Relaxed surfaces of Ge9Se16F4 (P1)

Miller indices refer to the conventional cell with roughly a = 6.3 Å, b = 5.8 Å, c = 23.5 Å, alpha = 85.4°, beta = 97.2°, gamma = 117.1°. A slab's termination, or an adsorbate's site, needn't be the most stable one. Unless it was free, the lattice is the bulk crystal's, which may come from another functional.

A (001) slab (4 F, 9 Ge and 16 Se atoms), relaxed in r2SCAN+rVV10 with the first 17 atoms held:
29
Lattice="5.7413 0 0 2.866 5.643 0 0 0 36.1973" pbc="T T F"
Ge 5.574 3.458 11.788
Se 7.023 5.245 12.307
Ge 2.725 1.363 12.982
Se 4.159 3.127 13.643
Se 1.294 1.025 14.834
Se 7.031 4.593 16.079
Ge 2.727 0.724 16.699
Se 4.158 2.503 17.323
Ge 2.718 4.278 17.943
Se 1.287 0.417 18.551
Se 7.021 3.972 19.795
Se 4.151 1.896 21.052
Ge 2.713 3.675 21.662
Se 4.147 5.458 22.267
Ge 5.586 1.585 22.91
Se 7.017 3.372 23.514
Se 4.151 1.279 24.766
F 5.113 4.816 6.932
F 7.163 3.59 8.272
Ge 5.775 4.573 8.48
F 3.56 0.442 8.955
Se 4.167 3.699 9.877
Se 1.294 1.713 11.135
Se 4.103 4.811 25.951
Ge 5.572 0.948 26.635
Se 7.015 2.692 27.318
Ge 5.595 4.514 27.738
Se 4.129 0.618 28.48
F 4.629 4.235 29.154
